Relaxed point defects in Ti19Si17Hf18 (R3m)

Each is one defect in a periodic cell, named by the atoms that it adds and removes. Nearby atoms may have rearranged, and its site needn't be the most stable one. Unless it was free, the lattice is the bulk crystal's, which may come from another functional.

One Ti vacancy (Hf18Si17Ti18), relaxed in r2SCAN:
53
Lattice="-6.0335 3.4835 7.383 -6.0335 -3.4835 -7.383 0 -6.9669 7.383" pbc="T T T"
Si -6.034 -3.483 -3.817
Hf -6.034 -6.306 -3.717
Hf -8.478 -2.072 -3.717
Hf -3.589 -2.072 -3.717
Ti -7.504 -4.333 -1.904
Ti -4.563 -4.333 -1.904
Ti -6.034 -1.785 -1.904
Ti -6.034 -8.789 -1.612
Ti -10.628 -0.831 -1.612
Ti -1.439 -0.831 -1.612
Hf -6.034 -6.299 -0.008
Si -6.034 -3.483 -0.015
Hf -8.472 -2.076 -0.008
Hf -3.595 -2.076 -0.008
Ti -6.034 -8.785 1.602
Ti -10.625 -0.833 1.602
Ti -1.442 -0.833 1.602
Ti -7.525 -4.344 1.848
Ti -4.542 -4.344 1.848
Ti -6.034 -1.761 1.848
Si -8.05 -6.958 1.858
Si -4.017 -6.958 1.858
Si -10.051 -3.492 1.858
Si -2.016 -3.492 1.858
Si -8.035 0 1.858
Si -4.032 0 1.858
Hf -6.034 -6.322 3.667
Hf -9.622 -5.555 3.728
Hf -2.445 -5.555 3.728
Si -6.034 -3.483 3.697
Hf -8.491 -2.064 3.667
Hf -3.576 -2.064 3.667
Hf -6.034 0.66 3.728
Si -8.034 -6.983 5.518
Si -4.033 -6.983 5.518
Ti -7.527 -4.346 5.539
Ti -4.54 -4.346 5.539
Si -10.064 -3.466 5.518
Si -2.003 -3.466 5.518
Ti -6.034 -1.759 5.539
Si -8.064 -0.001 5.518
Si -4.003 -0.001 5.518
Hf -6.034 -6.316 7.377
Hf -9.511 -5.491 7.383
Hf -2.556 -5.491 7.383
Si -6.034 -3.483 7.394
Hf -8.486 -2.067 7.377
Hf -3.581 -2.067 7.377
Hf -6.034 0.532 7.383
Ti -7.504 -4.333 9.272
Ti -4.563 -4.333 9.272
Ti -6.034 -1.785 9.272
Si -6.034 -3.483 11.185
